Relaxed structures from a DFT study of an adlayer of Al(CH3) on Al/Rh-terminated RhAl(110)

They can include metastable forms and reference structures, such as a clean host or a free molecule. Learned potentials proposed many of the starting structures, and made any amorphous part.

A slab (Al38C6H18Rh32), relaxed in rev-vdW-DF2 with the first 32 atoms held:
94
Lattice="10.3569 0 0 -3.4523 9.7646 0 0 0 25" pbc="T T F"
Rh 0.863 1.221 6
Al 3.452 1.221 6
Rh 6.042 1.221 6
Al 8.631 1.221 6
Al 0 3.662 6
Rh 2.589 3.662 6
Al 5.178 3.662 6
Rh 7.768 3.662 6
Rh -0.863 6.103 6
Al 1.726 6.103 6
Rh 4.315 6.103 6
Al 6.905 6.103 6
Al -1.726 8.544 6
Rh 0.863 8.544 6
Al 3.452 8.544 6
Rh 6.042 8.544 6
Al 0 0 8.114
Rh 2.589 0 8.114
Al 5.178 0 8.114
Rh 7.768 0 8.114
Rh -0.863 2.441 8.114
Al 1.726 2.441 8.114
Rh 4.315 2.441 8.114
Al 6.905 2.441 8.114
Al -1.726 4.882 8.114
Rh 0.863 4.882 8.114
Al 3.452 4.882 8.114
Rh 6.042 4.882 8.114
Rh -2.589 7.324 8.114
Al 0 7.324 8.114
Rh 2.589 7.324 8.114
Al 5.179 7.324 8.114
Rh 0.86 1.216 10.195
Al 3.451 1.22 10.223
Rh 6.022 1.244 10.225
Al 8.635 1.218 10.206
Al 0 3.66 10.223
Rh 7.739 3.672 10.225
Rh -0.834 6.093 10.225
Al 6.905 6.105 10.223
Al -1.729 8.546 10.205
Rh 0.882 8.52 10.225
Al 3.454 8.545 10.223
Rh 6.045 8.548 10.195
Rh 2.592 3.665 10.252
Al 5.181 3.66 10.255
Al 1.725 6.104 10.255
Rh 4.314 6.1 10.252
Rh 2.592 0.023 12.286
Al 5.177 0 12.3
Al 1.71 2.42 12.326
Rh -0.841 2.452 12.288
Al -1.726 4.884 12.3
Al 3.456 4.88 12.333
Al 5.193 7.346 12.326
Rh 7.747 7.314 12.286
Rh 4.312 9.74 12.288
Al 6.976 2.391 12.41
Al -0.069 7.372 12.42
Al 0 0 12.482
Rh 4.324 2.435 12.485
Rh 0.856 4.889 12.483
Rh 6.05 4.876 12.485
Rh 2.581 7.327 12.483
Al 3.345 1.01 14.313
Al -0.171 3.503 14.313
Al 7.066 6.275 14.313
Al 3.544 8.759 14.313
Al 5.174 3.665 14.407
Al 1.779 6.066 14.404
C 3.213 0.699 16.252
C -0.441 3.312 16.254
C 7.313 6.506 16.252
C 3.634 9.077 16.254
H 7.374 0.361 16.434
H 9.025 2.689 16.434
C 5.148 3.685 16.377
C 1.951 5.944 16.364
H -2.25 7.25 16.429
H -0.672 9.465 16.429
H 2.552 1.435 16.739
H 0.414 2.801 16.728
H 1.881 4.904 16.714
H 2.908 6.357 16.714
H 6.396 6.882 16.737
H 4.401 8.443 16.728
H 4.189 0.748 16.76
H 5.994 3.094 16.769
H 4.226 3.245 16.784
H -0.578 4.273 16.771
H 5.245 4.703 16.782
H 7.593 5.571 16.762
H 2.681 8.884 16.77
H 1.147 6.513 16.863

A slab (Al38C6H18Rh32), relaxed in rev-vdW-DF2 with the first 32 atoms held:
94
Lattice="10.3569 0 0 -3.4523 9.7646 0 0 0 25" pbc="T T F"
Rh 0.863 1.221 6
Al 3.452 1.221 6
Rh 6.042 1.221 6
Al 8.631 1.221 6
Al 0 3.662 6
Rh 2.589 3.662 6
Al 5.178 3.662 6
Rh 7.768 3.662 6
Rh -0.863 6.103 6
Al 1.726 6.103 6
Rh 4.315 6.103 6
Al 6.905 6.103 6
Al -1.726 8.544 6
Rh 0.863 8.544 6
Al 3.452 8.544 6
Rh 6.042 8.544 6
Al 0 0 8.114
Rh 2.589 0 8.114
Al 5.178 0 8.114
Rh 7.768 0 8.114
Rh -0.863 2.441 8.114
Al 1.726 2.441 8.114
Rh 4.315 2.441 8.114
Al 6.905 2.441 8.114
Al -1.726 4.882 8.114
Rh 0.863 4.882 8.114
Al 3.452 4.882 8.114
Rh 6.042 4.882 8.114
Rh -2.589 7.324 8.114
Al 0 7.324 8.114
Rh 2.589 7.324 8.114
Al 5.179 7.324 8.114
Rh 0.844 1.244 10.225
Al 3.456 1.218 10.205
Rh 6.038 1.216 10.195
Al 8.629 1.22 10.223
Rh 2.561 3.672 10.225
Al 5.178 3.66 10.223
Al 1.726 6.105 10.223
Rh 4.344 6.093 10.225
Al -1.724 8.545 10.223
Rh 0.866 8.549 10.195
Al 3.449 8.547 10.205
Rh 6.061 8.52 10.225
Al 0.002 3.66 10.255
Rh 7.77 3.665 10.252
Rh -0.865 6.1 10.252
Al 6.903 6.104 10.255
Al 0 0 12.299
Rh 7.77 0.024 12.287
Al 6.889 2.419 12.326
Rh 4.337 2.451 12.286
Al -1.727 4.883 12.334
Al 3.452 4.882 12.299
Al 0.016 7.345 12.326
Rh 2.568 7.313 12.287
Rh -0.866 9.741 12.286
Al 1.796 2.392 12.416
Al 5.109 7.373 12.415
Al 5.178 0 12.482
Rh -0.854 2.436 12.484
Rh 0.871 4.876 12.484
Rh 6.034 4.889 12.485
Rh 7.759 7.329 12.485
Al 8.532 1.007 14.313
Al 5.011 3.496 14.313
Al 1.895 6.267 14.313
Al -1.625 8.757 14.313
Al -0.032 3.684 14.406
Al 6.931 6.084 14.406
C 8.425 0.689 16.252
C 4.749 3.284 16.252
C 2.161 6.473 16.252
C -1.511 9.073 16.252
H 2.308 0.333 16.43
H 3.904 2.599 16.43
C -0.14 3.761 16.371
C 7.021 6.02 16.373
H 3.021 7.14 16.43
H 4.628 9.421 16.43
H 7.696 1.363 16.732
H 5.637 2.84 16.733
H -1.084 3.338 16.747
H -0.058 4.792 16.746
H 1.283 6.938 16.732
H -0.797 8.383 16.732
H 9.388 0.827 16.767
H 0.682 3.181 16.826
H 4.539 4.235 16.765
H 6.934 4.992 16.755
H 2.349 5.519 16.767
H 7.96 6.446 16.755
H 6.193 6.604 16.814
H -2.478 8.956 16.766

A slab (Al39C7H21Rh32), relaxed in rev-vdW-DF2 with the first 32 atoms held:
99
Lattice="10.3569 0 0 -3.4523 9.7646 0 0 0 25" pbc="T T F"
Rh 0.863 1.221 6
Al 3.452 1.221 6
Rh 6.042 1.221 6
Al 8.631 1.221 6
Al 0 3.662 6
Rh 2.589 3.662 6
Al 5.178 3.662 6
Rh 7.768 3.662 6
Rh -0.863 6.103 6
Al 1.726 6.103 6
Rh 4.315 6.103 6
Al 6.905 6.103 6
Al -1.726 8.544 6
Rh 0.863 8.544 6
Al 3.452 8.544 6
Rh 6.042 8.544 6
Al 0 0 8.114
Rh 2.589 0 8.114
Al 5.178 0 8.114
Rh 7.768 0 8.114
Rh -0.863 2.441 8.114
Al 1.726 2.441 8.114
Rh 4.315 2.441 8.114
Al 6.905 2.441 8.114
Al -1.726 4.882 8.114
Rh 0.863 4.882 8.114
Al 3.452 4.882 8.114
Rh 6.042 4.882 8.114
Rh -2.589 7.324 8.114
Al 0 7.324 8.114
Rh 2.589 7.324 8.114
Al 5.179 7.324 8.114
Rh 0.881 1.198 10.22
Al 3.451 1.222 10.224
Rh 6.019 1.238 10.22
Al 8.633 1.218 10.199
Al -0.001 3.663 10.216
Rh 2.591 3.668 10.246
Al 5.179 3.662 10.23
Rh 7.743 3.678 10.219
Rh -0.862 6.101 10.243
Al 1.728 6.101 10.24
Rh 4.311 6.1 10.246
Al 6.904 6.105 10.225
Al -1.727 8.545 10.229
Rh 0.866 8.544 10.244
Al 3.451 8.544 10.217
Rh 6.069 8.534 10.221
Al 5.175 0.016 12.331
Al 1.696 2.444 12.289
Al 6.985 2.384 12.341
Rh -0.846 2.469 12.28
Al 3.465 4.873 12.343
Al 8.614 4.882 12.327
Al 0.022 7.309 12.297
Al 5.168 7.349 12.291
Rh 4.294 9.737 12.284
Rh 2.578 0.003 12.437
Al 10.293 0.046 12.423
Rh 4.325 2.442 12.444
Rh 6.045 4.876 12.447
Rh -2.591 7.337 12.438
Rh 0.862 4.88 12.482
Rh 2.589 7.322 12.479
Al -0.187 3.517 14.314
Al 3.534 8.75 14.316
Al 3.266 1.353 14.358
Al 5.378 3.522 14.372
Al 1.793 6.051 14.402
Al 6.733 6.232 14.36
Al -1.526 8.409 14.36
C -0.592 3.406 16.239
C -1.005 8.06 16.24
C 2.815 1.645 16.263
C 5.771 3.239 16.288
C 2.074 5.881 16.347
C 6.352 6.557 16.275
C 3.516 9.115 16.252
H 8.992 2.637 16.4
H -0.96 6.978 16.442
H 7.597 0.229 16.47
H 1.832 1.216 16.51
H 5.804 2.163 16.518
H 2.787 2.72 16.498
H 3.131 5.619 16.532
H 6.345 7.636 16.497
H -0.013 8.485 16.461
H 6.746 3.669 16.559
H -0.978 4.362 16.632
H 5.373 6.146 16.566
H 2.492 9.343 16.597
H 0.284 3.133 16.848
H 1.453 5.1 16.806
H 3.552 1.185 16.942
H 5.015 3.692 16.949
H 7.106 6.094 16.932
H 1.88 6.823 16.881
H 3.883 8.272 16.856
H -1.713 8.495 16.962

A slab (Al39C7H21Rh32), relaxed in rev-vdW-DF2 with the first 32 atoms held:
99
Lattice="10.3569 0 0 -3.4523 9.7646 0 0 0 25" pbc="T T F"
Rh 0.863 1.221 6
Al 3.452 1.221 6
Rh 6.042 1.221 6
Al 8.631 1.221 6
Al 0 3.662 6
Rh 2.589 3.662 6
Al 5.178 3.662 6
Rh 7.768 3.662 6
Rh -0.863 6.103 6
Al 1.726 6.103 6
Rh 4.315 6.103 6
Al 6.905 6.103 6
Al -1.726 8.544 6
Rh 0.863 8.544 6
Al 3.452 8.544 6
Rh 6.042 8.544 6
Al 0 0 8.114
Rh 2.589 0 8.114
Al 5.178 0 8.114
Rh 7.768 0 8.114
Rh -0.863 2.441 8.114
Al 1.726 2.441 8.114
Rh 4.315 2.441 8.114
Al 6.905 2.441 8.114
Al -1.726 4.882 8.114
Rh 0.863 4.882 8.114
Al 3.452 4.882 8.114
Rh 6.042 4.882 8.114
Rh -2.589 7.324 8.114
Al 0 7.324 8.114
Rh 2.589 7.324 8.114
Al 5.179 7.324 8.114
Rh 0.861 1.221 10.243
Al 3.454 1.22 10.229
Rh 6.014 1.23 10.22
Al 8.632 1.22 10.216
Al -0.002 3.663 10.24
Rh 2.589 3.664 10.244
Al 5.18 3.661 10.224
Rh 7.773 3.665 10.246
Rh -0.864 6.097 10.246
Al 1.727 6.102 10.217
Rh 4.339 6.087 10.22
Al 6.904 6.104 10.23
Al -1.724 8.543 10.224
Al 3.449 8.545 10.2
Rh 6.065 8.526 10.219
Rh 0.845 8.566 10.221
Rh 7.788 0.025 12.28
Al 6.918 2.413 12.289
Al 1.706 2.456 12.299
Al 3.469 4.883 12.331
Al 8.617 4.891 12.343
Al 0.029 7.321 12.291
Rh 2.57 7.293 12.285
Al 5.098 7.38 12.341
Al -3.447 9.748 12.327
Rh 2.603 0.003 12.438
Rh 4.323 2.431 12.438
Rh 6.039 4.891 12.444
Rh 7.761 7.325 12.447
Al 1.791 9.719 12.423
Rh 9.493 2.439 12.481
Rh 0.862 4.881 12.478
Al 8.56 0.995 14.314
Al 1.894 6.244 14.316
Al 3.262 1.361 14.361
Al 5.366 3.531 14.358
Al -0.075 3.71 14.401
Al 6.708 6.244 14.372
Al -1.545 8.424 14.36
C 8.597 0.578 16.24
C 2.77 1.729 16.244
C 5.794 3.205 16.263
C -0.327 3.918 16.346
C 2.247 6.333 16.252
C 6.315 6.519 16.289
C -1.106 8.169 16.273
H 1.733 1.416 16.449
H 4.709 9.344 16.4
H 5.714 2.135 16.512
H 2.849 2.803 16.473
H 6.82 3.533 16.493
H -0.832 4.88 16.544
H 5.286 6.201 16.519
H 2.86 7.22 16.48
H -0.08 8.508 16.488
H 9.627 0.567 16.638
H 2.81 5.443 16.585
H -1.182 7.111 16.566
H 6.408 7.579 16.565
H 8.021 1.295 16.845
H -0.941 3.121 16.788
H 5.12 3.75 16.942
H 0.631 3.944 16.888
H 6.988 5.947 16.947
H 1.332 6.383 16.86
H -1.782 8.736 16.932
H 3.416 1.196 16.959

A slab (Al39C7H21Rh32), relaxed in rev-vdW-DF2 with the first 32 atoms held:
99
Lattice="10.3569 0 0 -3.4523 9.7646 0 0 0 25" pbc="T T F"
Rh 0.863 1.221 6
Al 3.452 1.221 6
Rh 6.042 1.221 6
Al 8.631 1.221 6
Al 0 3.662 6
Rh 2.589 3.662 6
Al 5.178 3.662 6
Rh 7.768 3.662 6
Rh -0.863 6.103 6
Al 1.726 6.103 6
Rh 4.315 6.103 6
Al 6.905 6.103 6
Al -1.726 8.544 6
Rh 0.863 8.544 6
Al 3.452 8.544 6
Rh 6.042 8.544 6
Al 0 0 8.114
Rh 2.589 0 8.114
Al 5.178 0 8.114
Rh 7.768 0 8.114
Rh -0.863 2.441 8.114
Al 1.726 2.441 8.114
Rh 4.315 2.441 8.114
Al 6.905 2.441 8.114
Al -1.726 4.882 8.114
Rh 0.863 4.882 8.114
Al 3.452 4.882 8.114
Rh 6.042 4.882 8.114
Rh -2.589 7.324 8.114
Al 0 7.324 8.114
Rh 2.589 7.324 8.114
Al 5.179 7.324 8.114
Rh 0.867 1.225 10.249
Al 3.454 1.222 10.248
Al 8.629 1.219 10.228
Rh 7.79 3.643 10.214
Al 0.001 3.663 10.231
Al 5.174 3.654 10.218
Rh -0.839 6.085 10.211
Al 1.726 6.102 10.226
Rh 4.291 6.115 10.211
Al 6.905 6.099 10.191
Al 3.452 8.547 10.229
Al -1.721 8.551 10.212
Rh 0.866 8.553 10.25
Rh 6.018 8.562 10.209
Rh 6.039 1.216 10.261
Rh 2.587 3.661 10.259
Al 6.916 2.443 12.333
Rh 6.013 4.84 12.276
Al 3.456 4.896 12.345
Al 8.538 4.945 12.316
Al -0.015 7.326 12.297
Al 5.273 7.253 12.297
Rh -2.562 7.361 12.27
Al 6.909 9.749 12.306
Al 1.706 2.457 12.35
Rh 9.484 2.452 12.439
Rh 2.604 7.322 12.425
Al 1.736 9.756 12.385
Rh 2.595 0.011 12.479
Rh 4.311 2.437 12.483
Rh 0.843 4.893 12.46
Rh 4.328 9.743 12.457
Al 5.326 3.821 14.316
Al -1.839 8.365 14.309
Al 8.732 1.157 14.376
Al 3.37 1.281 14.404
Al -0.272 3.838 14.366
Al 1.622 6.207 14.37
Al 3.752 8.306 14.355
C 4.433 7.671 16.101
H 5.533 7.724 16.076
C -0.967 4.248 16.169
H -1.291 5.3 16.168
C 8.975 1.047 16.338
C 5.543 3.995 16.266
C 1.441 6.493 16.322
H 4.16 6.619 16.26
C -1.985 8.154 16.262
C 3.158 1.429 16.359
H 8.512 3.635 16.409
H 6.296 4.765 16.492
H -2.445 7.185 16.512
H 0.397 6.406 16.644
H 1.808 7.482 16.631
H 9.139 0.015 16.667
H 2.187 1.032 16.69
H -0.534 1.655 16.686
H 3.232 2.474 16.696
H 5.864 3.049 16.734
H -2.617 8.942 16.701
H 4.604 4.294 16.76
H -1.007 8.21 16.763
H 3.939 0.861 16.894
H 8.076 1.413 16.865
H 2.016 5.742 16.89
H -0.237 4.125 16.984
H 4.087 8.241 16.976

A slab (Al39C7H21Rh32), relaxed in rev-vdW-DF2 with the first 32 atoms held:
99
Lattice="10.3569 0 0 -3.4523 9.7646 0 0 0 25" pbc="T T F"
Rh 0.863 1.221 6
Al 3.452 1.221 6
Rh 6.042 1.221 6
Al 8.631 1.221 6
Al 0 3.662 6
Rh 2.589 3.662 6
Al 5.178 3.662 6
Rh 7.768 3.662 6
Rh -0.863 6.103 6
Al 1.726 6.103 6
Rh 4.315 6.103 6
Al 6.905 6.103 6
Al -1.726 8.544 6
Rh 0.863 8.544 6
Al 3.452 8.544 6
Rh 6.042 8.544 6
Al 0 0 8.114
Rh 2.589 0 8.114
Al 5.178 0 8.114
Rh 7.768 0 8.114
Rh -0.863 2.441 8.114
Al 1.726 2.441 8.114
Rh 4.315 2.441 8.114
Al 6.905 2.441 8.114
Al -1.726 4.882 8.114
Rh 0.863 4.882 8.114
Al 3.452 4.882 8.114
Rh 6.042 4.882 8.114
Rh -2.589 7.324 8.114
Al 0 7.324 8.114
Rh 2.589 7.324 8.114
Al 5.179 7.324 8.114
Rh 0.838 1.235 10.213
Al 3.45 1.219 10.19
Rh 6.066 1.204 10.209
Al 8.63 1.218 10.228
Al 0 3.663 10.231
Rh 2.564 3.679 10.21
Al 5.184 3.669 10.211
Rh 7.771 3.668 10.249
Al 1.725 6.102 10.227
Rh 4.322 6.109 10.249
Al 6.906 6.105 10.249
Al -1.732 8.537 10.218
Rh 0.883 8.525 10.211
Al 3.455 8.544 10.23
Rh -0.864 6.1 10.261
Rh 6.038 8.54 10.262
Al 0 0.012 12.335
Al 5.082 0.065 12.3
Al 1.817 2.374 12.312
Al 6.889 2.44 12.304
Rh 4.341 2.479 12.268
Al 3.459 4.868 12.298
Al 0.012 7.331 12.343
Rh -0.893 9.724 12.274
Rh -0.849 2.437 12.437
Al -1.707 4.869 12.358
Rh 2.583 7.337 12.428
Al 5.166 7.331 12.38
Rh 7.744 0.006 12.457
Rh 0.88 4.866 12.46
Rh 6.049 4.891 12.479
Rh 7.766 7.319 12.487
Al 5.05 3.491 14.308
Al -1.614 8.735 14.316
Al 8.538 1.298 14.375
Al 0.266 3.457 14.364
Al 1.855 6.039 14.371
Al 6.958 6.067 14.407
Al 3.137 8.743 14.357
H 5.471 0.459 16.095
H 1.999 2.965 16.148
C 2.336 9.169 16.114
C 0.899 2.917 16.156
C 8.359 1.501 16.336
C 4.899 3.271 16.259
C 2.173 5.956 16.324
H 1.439 8.56 16.289
C -1.485 8.999 16.264
H 0.618 1.881 16.383
C 7.06 5.941 16.372
H 2.49 0.179 16.479
H 4.181 2.471 16.501
H 2.428 4.939 16.644
H 2.987 6.625 16.64
H 7.328 1.331 16.666
H 8.667 2.498 16.681
H 5.866 2.998 16.708
H 7.23 4.9 16.688
H -2.476 9.038 16.745
H 4.564 4.194 16.757
H 6.112 6.262 16.837
H 7.861 6.561 16.796
H -0.92 8.188 16.752
H 8.99 0.766 16.866
H 1.272 6.253 16.887
H 0.545 3.552 16.983
H 3.004 9.034 16.978

A slab (Al40C8H24Rh32), relaxed in rev-vdW-DF2 with the first 32 atoms held:
104
Lattice="10.3569 0 0 -3.4523 9.7646 0 0 0 25" pbc="T T F"
Rh 0.863 1.221 6
Al 3.452 1.221 6
Rh 6.042 1.221 6
Al 8.631 1.221 6
Al 0 3.662 6
Rh 2.589 3.662 6
Al 5.178 3.662 6
Rh 7.768 3.662 6
Rh -0.863 6.103 6
Al 1.726 6.103 6
Rh 4.315 6.103 6
Al 6.905 6.103 6
Al -1.726 8.544 6
Rh 0.863 8.544 6
Al 3.452 8.544 6
Rh 6.042 8.544 6
Al 0 0 8.114
Rh 2.589 0 8.114
Al 5.178 0 8.114
Rh 7.768 0 8.114
Rh -0.863 2.441 8.114
Al 1.726 2.441 8.114
Rh 4.315 2.441 8.114
Al 6.905 2.441 8.114
Al -1.726 4.882 8.114
Rh 0.863 4.882 8.114
Al 3.452 4.882 8.114
Rh 6.042 4.882 8.114
Rh -2.589 7.324 8.114
Al 0 7.324 8.114
Rh 2.589 7.324 8.114
Al 5.179 7.324 8.114
Rh 0.863 1.221 10.241
Al 3.451 1.222 10.219
Rh 6.041 1.221 10.241
Al 8.632 1.22 10.219
Al -0.001 3.663 10.219
Rh 2.589 3.662 10.241
Al 5.18 3.661 10.219
Rh 7.768 3.662 10.241
Rh -0.863 6.103 10.241
Al 1.727 6.102 10.219
Rh 4.315 6.103 10.241
Al 6.903 6.104 10.219
Al -1.725 8.543 10.219
Rh 0.863 8.544 10.241
Al 3.451 8.545 10.219
Rh 6.041 8.544 10.241
Al 5.158 0.014 12.307
Al 6.924 2.427 12.307
Al 1.706 2.455 12.307
Al 3.472 4.868 12.307
Al 8.611 4.896 12.307
Al 0.02 7.309 12.307
Al 5.158 7.338 12.307
Al -3.433 9.75 12.307
Rh 2.589 0 12.441
Rh 7.767 0 12.44
Rh -0.863 2.441 12.441
Rh 4.315 2.441 12.441
Rh 0.863 4.882 12.441
Rh 6.041 4.882 12.441
Rh -2.589 7.323 12.441
Rh 2.589 7.323 12.441
Al 8.794 1.105 14.365
Al 3.289 1.335 14.366
Al 5.341 3.546 14.366
Al -0.163 3.776 14.366
Al 1.889 5.987 14.366
Al 6.742 6.218 14.366
Al -1.563 8.429 14.366
Al 3.29 8.659 14.366
C 9.187 0.824 16.284
C 2.893 1.612 16.284
C 5.736 3.265 16.285
C -0.559 4.054 16.285
C 2.283 5.706 16.284
C 6.345 6.495 16.285
C -1.169 8.147 16.284
C 2.893 8.937 16.284
H 6.369 0.24 16.544
H 1.894 1.232 16.542
H 5.696 2.198 16.547
H 6.734 3.645 16.545
H 8.805 3.661 16.548
H 2.259 4.637 16.542
H -0.535 5.123 16.545
H 5.346 6.115 16.542
H -1.208 7.08 16.547
H -0.17 8.527 16.545
H 1.902 8.541 16.548
H 5.712 9.519 16.542
H -0.178 1.218 16.551
H 2.932 2.679 16.55
H 3.275 6.1 16.551
H 6.385 7.561 16.55
H 3.613 1.092 16.936
H 8.456 1.327 16.936
H 0.171 3.549 16.936
H 5.015 3.784 16.936
H 7.065 5.974 16.936
H 1.552 6.209 16.936
H 3.624 8.432 16.936
H -1.89 8.666 16.936

A slab (Al40C8H24Rh32), relaxed in rev-vdW-DF2 with the first 32 atoms held:
104
Lattice="10.3569 0 0 -3.4523 9.7646 0 0 0 25" pbc="T T F"
Rh 0.863 1.221 6
Al 3.452 1.221 6
Rh 6.042 1.221 6
Al 8.631 1.221 6
Al 0 3.662 6
Rh 2.589 3.662 6
Al 5.178 3.662 6
Rh 7.768 3.662 6
Rh -0.863 6.103 6
Al 1.726 6.103 6
Rh 4.315 6.103 6
Al 6.905 6.103 6
Al -1.726 8.544 6
Rh 0.863 8.544 6
Al 3.452 8.544 6
Rh 6.042 8.544 6
Al 0 0 8.114
Rh 2.589 0 8.114
Al 5.178 0 8.114
Rh 7.768 0 8.114
Rh -0.863 2.441 8.114
Al 1.726 2.441 8.114
Rh 4.315 2.441 8.114
Al 6.905 2.441 8.114
Al -1.726 4.882 8.114
Rh 0.863 4.882 8.114
Al 3.452 4.882 8.114
Rh 6.042 4.882 8.114
Rh -2.589 7.324 8.114
Al 0 7.324 8.114
Rh 2.589 7.324 8.114
Al 5.179 7.324 8.114
Rh 0.863 1.221 10.241
Al 3.451 1.222 10.219
Rh 6.042 1.221 10.241
Al 8.632 1.22 10.219
Al -0.001 3.663 10.219
Rh 2.589 3.662 10.241
Al 5.18 3.661 10.219
Rh 7.768 3.662 10.241
Rh -0.863 6.103 10.241
Al 1.727 6.102 10.219
Rh 4.315 6.103 10.241
Al 6.903 6.104 10.219
Al -1.725 8.543 10.219
Rh 0.863 8.544 10.241
Al 3.451 8.545 10.219
Rh 6.042 8.544 10.241
Al 5.159 0.014 12.308
Al 6.925 2.427 12.308
Al 1.706 2.455 12.307
Al 3.472 4.868 12.307
Al 8.611 4.896 12.307
Al 0.02 7.309 12.307
Al 5.159 7.338 12.307
Al -3.432 9.75 12.307
Rh 2.589 0 12.441
Rh 7.768 0 12.441
Rh -0.863 2.441 12.441
Rh 4.315 2.441 12.441
Rh 0.863 4.882 12.441
Rh 6.042 4.882 12.441
Rh -2.589 7.323 12.441
Rh 2.589 7.323 12.441
Al 8.794 1.105 14.366
Al 3.29 1.336 14.366
Al 5.341 3.547 14.366
Al -0.162 3.777 14.366
Al 1.889 5.987 14.366
Al 6.742 6.218 14.366
Al -1.563 8.429 14.366
Al 3.29 8.659 14.366
C 9.188 0.827 16.285
C 2.894 1.614 16.285
C 5.735 3.269 16.285
C -0.558 4.056 16.284
C 2.285 5.707 16.284
C 6.347 6.499 16.284
C -1.167 8.149 16.284
C 2.895 8.938 16.285
H 6.38 0.241 16.547
H -0.172 1.212 16.546
H 1.899 1.227 16.546
H 5.704 2.201 16.547
H 2.926 2.682 16.547
H 6.73 3.656 16.548
H 8.802 3.672 16.545
H 2.25 4.64 16.547
H -0.523 5.123 16.547
H 3.281 6.092 16.545
H 5.351 6.113 16.547
H -1.199 7.081 16.546
H 6.379 7.567 16.545
H -0.171 8.535 16.545
H 1.899 8.552 16.546
H 5.702 9.524 16.547
H 3.619 1.102 16.936
H 8.464 1.341 16.936
H 0.165 3.541 16.936
H 5.009 3.781 16.935
H 7.073 5.987 16.936
H 1.561 6.222 16.936
H 3.62 8.425 16.936
H -1.891 8.661 16.936

A slab (Al40C8H24Rh32), relaxed in rev-vdW-DF2 with the first 32 atoms held:
104
Lattice="10.3569 0 0 -3.4523 9.7646 0 0 0 25" pbc="T T F"
Rh 0.863 1.221 6
Al 3.452 1.221 6
Rh 6.042 1.221 6
Al 8.631 1.221 6
Al 0 3.662 6
Rh 2.589 3.662 6
Al 5.178 3.662 6
Rh 7.768 3.662 6
Rh -0.863 6.103 6
Al 1.726 6.103 6
Rh 4.315 6.103 6
Al 6.905 6.103 6
Al -1.726 8.544 6
Rh 0.863 8.544 6
Al 3.452 8.544 6
Rh 6.042 8.544 6
Al 0 0 8.114
Rh 2.589 0 8.114
Al 5.178 0 8.114
Rh 7.768 0 8.114
Rh -0.863 2.441 8.114
Al 1.726 2.441 8.114
Rh 4.315 2.441 8.114
Al 6.905 2.441 8.114
Al -1.726 4.882 8.114
Rh 0.863 4.882 8.114
Al 3.452 4.882 8.114
Rh 6.042 4.882 8.114
Rh -2.589 7.324 8.114
Al 0 7.324 8.114
Rh 2.589 7.324 8.114
Al 5.179 7.324 8.114
Rh 0.863 1.221 10.241
Al 3.451 1.221 10.219
Rh 6.042 1.221 10.241
Al 8.632 1.22 10.219
Al -0.001 3.663 10.219
Rh 2.589 3.662 10.241
Al 5.18 3.661 10.219
Rh 7.768 3.662 10.241
Rh -0.863 6.103 10.241
Al 1.727 6.102 10.219
Rh 4.315 6.103 10.241
Al 6.903 6.104 10.219
Al -1.725 8.543 10.219
Rh 0.863 8.544 10.241
Al 3.451 8.545 10.219
Rh 6.042 8.544 10.241
Al 5.159 0.014 12.307
Al 6.925 2.427 12.307
Al 1.706 2.455 12.307
Al 3.473 4.868 12.307
Al 8.611 4.896 12.307
Al 0.02 7.309 12.308
Al 5.159 7.338 12.307
Al -3.432 9.75 12.308
Rh 2.589 0 12.441
Rh 7.768 0 12.441
Rh -0.863 2.441 12.441
Rh 4.316 2.441 12.441
Rh 0.864 4.882 12.441
Rh 6.042 4.882 12.441
Rh -2.589 7.323 12.441
Rh 2.589 7.323 12.441
Al 8.793 1.106 14.366
Al 3.289 1.336 14.366
Al 5.342 3.546 14.366
Al -0.163 3.777 14.366
Al 1.889 5.988 14.366
Al 6.741 6.218 14.365
Al -1.564 8.43 14.367
Al 3.289 8.659 14.365
C 9.181 0.831 16.287
C 2.889 1.621 16.283
C 5.731 3.271 16.286
C -0.563 4.061 16.283
C 2.279 5.713 16.287
C 6.34 6.501 16.282
C -1.176 8.155 16.287
C 2.887 8.943 16.282
H 6.363 0.247 16.539
H 1.889 1.243 16.54
H 2.93 2.688 16.544
H 6.73 3.651 16.548
H 8.799 3.671 16.544
H 2.253 4.645 16.55
H -0.537 5.13 16.54
H 5.341 6.12 16.54
H 6.377 7.569 16.544
H -0.178 8.536 16.549
H 1.893 8.55 16.543
H 5.702 9.528 16.549
H -0.183 1.223 16.554
H 5.692 2.205 16.553
H 3.272 6.106 16.552
H -1.215 7.088 16.554
H 3.608 1.102 16.937
H 8.45 1.339 16.935
H 0.163 3.555 16.937
H 5.009 3.792 16.935
H 7.06 5.985 16.936
H 1.548 6.221 16.935
H 3.614 8.438 16.937
H -1.898 8.675 16.936
